Relaxed structures: Ba2HgSb2

One point defect at a time was put into Ba2HgSb2: Sb vacancy (6-fold site); Hg-on-Ba antisite (7-fold site); Hg vacancy. The perfect cell has 30 atoms. Its lattice was held, and the atoms relaxed.

Ba2HgSb2 (Cmc21), relaxed in r2SCAN:
{"group": "Cmc2_1", "cell": {"a": 4.922, "b": 18.385, "c": 8.475}, "sites": [["Ba", "4a", 0, 0.293, 0.1637], ["Ba", "4a", 0, 0.4708, 0.4989], ["Hg", "4a", 0, 0.0907, 0.3457], ["Sb", "4a", 0, 0.0661, 0.7079], ["Sb", "4a", 0, 0.3317, 0.7656]]}

A neutral Sb vacancy (6-fold site) in Ba2HgSb2 (Cmc21), 30-atom cell, relaxed in r2SCAN:
29
Lattice="4.9218 0 -8.4747 -7.3827 9.1924 0 7.3827 9.1924 0" pbc="T T T"
Ba 2.457 8.719 -8.414
Ba 4.888 17.945 -8.415
Hg -0.006 11.24 -7.553
Hg 5.193 11.128 -7.182
Hg 9.536 11.193 -7.123
Sb 2.453 12.19 -6.551
Sb 4.957 2.975 -6.417
Sb -0.012 7.635 -6.03
Sb 4.971 7.92 -5.994
Sb 9.803 7.953 -5.946
Ba 2.617 5.379 -5.585
Ba 7.407 5.372 -5.483
Ba 4.745 14.554 -5.53
Ba 7.35 9.908 -4.404
Ba 2.416 9.654 -4.251
Ba -2.383 9.575 -4.205
Hg 0.021 7.303 -3.035
Hg 4.994 7.55 -2.986
Hg 2.378 16.685 -2.978
Sb 2.511 6.037 -2.241
Sb -2.528 6.09 -2.155
Sb 0.02 15.294 -2.095
Sb -4.951 10.433 -1.901
Sb 4.913 10.43 -1.856
Sb 0.041 10.344 -1.783
Ba -2.404 12.958 -1.46
Ba -0.033 3.857 -1.255
Ba 2.443 12.94 -1.105
Ba 2.491 8.594 -0.012

A neutral Sb vacancy (6-fold site) in Ba2HgSb2 (Cmc21), 30-atom cell, relaxed in PBEsol:
29
Lattice="4.8648 0 -8.3096 -7.2972 9.0133 0 7.2972 9.0133 0" pbc="T T T"
Ba 2.476 8.53 -8.297
Ba 4.775 17.55 -8.287
Hg -0.024 10.619 -7.07
Hg 5.117 10.859 -7.02
Hg 9.468 10.91 -6.989
Sb 2.426 11.966 -6.466
Sb 4.873 2.947 -6.282
Sb -0.018 7.656 -5.942
Sb 4.938 7.787 -5.897
Sb 9.674 7.798 -5.839
Ba 2.561 5.312 -5.567
Ba 4.707 14.281 -5.49
Ba 7.326 5.233 -5.405
Ba 7.293 9.761 -4.32
Ba 2.429 9.513 -4.182
Ba -2.419 9.433 -4.115
Hg 0.01 7.322 -2.899
Hg 4.952 7.419 -2.931
Hg 2.346 16.402 -2.866
Sb 2.464 5.941 -2.279
Sb -2.475 5.945 -2.166
Sb 0.015 14.941 -2.075
Sb -4.908 10.19 -1.764
Sb 0.047 10.175 -1.772
Sb 4.866 10.25 -1.814
Ba -2.435 12.715 -1.463
Ba 0.018 3.784 -1.224
Ba 2.429 12.699 -1.077
Ba 2.472 8.427 -0.031

A neutral Hg-on-Ba antisite (7-fold site) in Ba2HgSb2 (Cmc21), 30-atom cell, relaxed in r2SCAN:
30
Lattice="4.9218 0 -8.4747 -7.3827 9.1924 0 7.3827 9.1924 0" pbc="T T T"
Ba 7.406 8.701 -8.345
Hg 9.86 11.261 -7.596
Hg 4.828 10.743 -7.039
Hg -0.071 10.77 -6.812
Sb 4.914 3.122 -6.553
Sb 2.368 12.242 -6.486
Sb 7.32 12.129 -6.259
Sb -0.085 7.899 -6.074
Sb 4.865 7.959 -6.013
Sb 9.777 7.93 -5.918
Ba 2.441 5.408 -5.603
Ba 4.8 14.569 -5.563
Ba 7.326 5.458 -5.533
Hg 8.655 10.294 -4.591
Ba -2.455 9.634 -4.239
Ba 2.385 9.615 -4.182
Hg 5.161 7.686 -3.107
Hg 2.353 16.538 -2.939
Hg -0.034 7.479 -2.566
Sb -2.494 6.023 -2.178
Sb 2.485 6.18 -2.245
Sb -0.071 15.2 -2.131
Sb -4.996 10.297 -1.976
Sb 4.87 10.453 -1.895
Ba 0.043 3.693 -1.671
Sb -0.061 10.389 -1.705
Ba -2.58 12.964 -1.399
Ba 2.4 12.955 -1.264
Ba -0.085 17.905 -0.074
Ba -2.579 8.659 -0.002

A neutral Hg-on-Ba antisite (7-fold site) in Ba2HgSb2 (Cmc21), 30-atom cell, relaxed in PBEsol:
30
Lattice="4.8648 0 -8.3096 -7.2972 9.0133 0 7.2972 9.0133 0" pbc="T T T"
Ba 2.375 8.455 -8.291
Ba 7.281 8.5 -8.212
Hg 9.728 10.896 -7.333
Hg 4.782 10.565 -6.958
Hg -0.073 10.585 -6.847
Sb 4.848 3.084 -6.441
Sb 2.341 12.035 -6.396
Sb 7.21 11.902 -6.091
Sb -0.074 7.744 -5.908
Sb 4.822 7.807 -5.874
Sb 9.65 7.837 -5.802
Ba 2.415 5.283 -5.507
Ba 4.722 14.288 -5.459
Ba 7.239 5.344 -5.433
Hg 8.488 10.113 -4.375
Ba -2.44 9.518 -4.166
Ba 2.38 9.493 -4.125
Hg 5.018 7.477 -2.978
Hg 2.358 16.233 -2.854
Hg -0.037 7.349 -2.784
Sb 2.447 6.031 -2.213
Sb -2.453 5.89 -2.144
Sb -0.041 14.888 -2.092
Sb -4.894 10.092 -1.814
Sb 4.83 10.223 -1.832
Sb -0.046 10.199 -1.696
Ba 0.036 3.629 -1.624
Ba -2.517 12.738 -1.401
Ba 2.398 12.703 -1.191
Ba -0.093 17.523 -0.048

A neutral Hg vacancy in Ba2HgSb2 (Cmc21), 30-atom cell, relaxed in r2SCAN:
29
Lattice="4.9218 0 -8.4747 -7.3827 9.1924 0 7.3827 9.1924 0" pbc="T T T"
Ba 7.344 8.702 -8.44
Hg 0.029 10.752 -7.182
Hg 9.836 10.847 -7.154
Hg 4.9 10.939 -7.161
Sb 4.948 2.984 -6.517
Sb 7.404 12.274 -6.463
Sb 0 7.888 -6.251
Sb 2.415 12.182 -6.33
Sb 4.908 8.004 -5.962
Sb 9.84 7.991 -6.001
Ba 7.36 5.368 -5.682
Ba 4.903 14.562 -5.701
Ba 2.502 5.344 -5.607
Ba -2.292 9.561 -4.168
Ba 7.375 9.714 -4.213
Ba 2.262 9.484 -4.113
Hg 4.915 7.492 -2.853
Hg 2.475 16.708 -2.86
Sb -2.447 6.205 -2.377
Sb 2.48 6.175 -2.257
Sb 0.002 15.333 -2.302
Sb -4.893 10.439 -1.812
Sb 4.89 10.426 -1.785
Sb -0.003 10.644 -1.641
Ba -0.003 3.896 -1.451
Ba 2.507 13.083 -1.422
Ba -2.485 13.061 -1.289
Ba -2.396 8.661 -0.022
Ba -0.027 17.895 -0.027

A neutral Hg vacancy in Ba2HgSb2 (Cmc21), 30-atom cell, relaxed in PBEsol:
29
Lattice="4.8648 0 -8.3096 -7.2972 9.0133 0 7.2972 9.0133 0" pbc="T T T"
Ba 7.255 8.534 -8.264
Hg 0.032 10.538 -7.051
Hg 9.72 10.631 -7.027
Hg 4.839 10.698 -6.976
Sb 4.894 2.932 -6.394
Sb 7.316 12.05 -6.347
Sb 2.381 11.947 -6.174
Sb -0.003 7.701 -6.132
Sb 9.726 7.829 -5.879
Sb 4.847 7.846 -5.828
Ba 7.271 5.254 -5.578
Ba 4.841 14.264 -5.625
Ba 2.479 5.216 -5.501
Ba -2.257 9.384 -4.086
Ba 7.295 9.54 -4.127
Ba 2.211 9.284 -4.017
Hg 4.863 7.362 -2.801
Hg 2.445 16.396 -2.829
Sb -2.389 6.097 -2.359
Sb 2.435 6.055 -2.212
Sb 0.005 15.012 -2.249
Sb -4.829 10.246 -1.777
Sb 4.829 10.228 -1.754
Sb -0.006 10.455 -1.594
Ba -0.003 3.828 -1.434
Ba 2.494 12.849 -1.42
Ba -2.461 12.827 -1.245
Ba -2.368 8.486 -0.015
Ba -0.025 17.544 -0.029
